Relaxed structures: Nb(110) on ZrO2-ended BaZrO3(001) (cubic perovskite structure)

The metal film is strained to fit the substrate, and the learned potential PET-MAD placed it. DFT then relaxed the substrate's upper half and the film's two nearest planes, with the rest of the film rigid.

The substrate's slab alone (8 Ba, 24 O and 8 Zr atoms), relaxed in r2SCAN+rVV10:
40
Lattice="8.3866 0 0 0 8.3866 0 0 0 26.7431" pbc="T T F"
O 2.098 2.1 5.5
O 6.292 2.1 5.5
O 2.098 6.293 5.5
O 6.292 6.293 5.5
Ba 4.192 4.19 5.616
Ba 8.385 4.19 5.616
Ba 4.192 8.383 5.616
Ba 8.385 8.383 5.616
O 2.097 0 7.541
O 6.29 0 7.541
O 0 2.097 7.541
Zr 2.097 2.097 7.541
O 4.193 2.097 7.541
Zr 6.29 2.097 7.541
O 2.097 4.193 7.541
O 6.29 4.193 7.541
O 0 6.29 7.541
Zr 2.097 6.29 7.541
O 4.193 6.29 7.541
Zr 6.29 6.29 7.541
O 2.096 2.096 9.697
O 6.289 2.096 9.697
O 2.096 6.289 9.697
O 6.289 6.289 9.697
Ba 0 -0.001 9.779
Ba 4.193 -0.001 9.779
Ba 0 4.193 9.779
Ba 4.193 4.193 9.779
Zr 2.095 2.095 11.671
O 4.192 2.095 11.702
Zr 6.289 2.095 11.671
O 8.385 2.095 11.702
O 2.095 4.192 11.702
O 6.288 4.192 11.702
Zr 2.096 6.288 11.671
O 4.192 6.288 11.702
Zr 6.289 6.288 11.671
O 8.385 6.288 11.702
O 2.095 8.385 11.702
O 6.288 8.385 11.702

The strained film alone (36 Nb atoms), relaxed in r2SCAN+rVV10:
36
Lattice="8.3866 0 0 0 8.3866 0 0 0 26.7431" pbc="T T F"
Nb 4.535 0.137 14.015
Nb 7.331 1.069 14.015
Nb 1.74 2 14.015
Nb 4.535 2.932 14.015
Nb 7.331 3.864 14.015
Nb 1.74 4.796 14.015
Nb 4.535 5.728 14.015
Nb 7.331 6.66 14.015
Nb 1.74 7.591 14.015
Nb 0.343 0.137 16.216
Nb 3.138 1.069 16.216
Nb 5.934 2.001 16.216
Nb 0.343 2.933 16.216
Nb 3.138 3.865 16.216
Nb 5.934 4.797 16.216
Nb 0.343 5.728 16.216
Nb 3.138 6.66 16.216
Nb 5.934 7.592 16.216
Nb 4.537 0.139 18.543
Nb 7.332 1.07 18.543
Nb 1.741 2.002 18.543
Nb 4.537 2.934 18.543
Nb 7.332 3.866 18.543
Nb 1.741 4.798 18.543
Nb 4.537 5.73 18.543
Nb 7.332 6.662 18.543
Nb 1.741 7.593 18.543
Nb 0.344 0.139 20.874
Nb 3.139 1.071 20.874
Nb 5.935 2.002 20.874
Nb 0.344 2.934 20.874
Nb 3.139 3.866 20.874
Nb 5.935 4.798 20.874
Nb 0.344 5.73 20.874
Nb 3.139 6.662 20.874
Nb 5.935 7.593 20.874
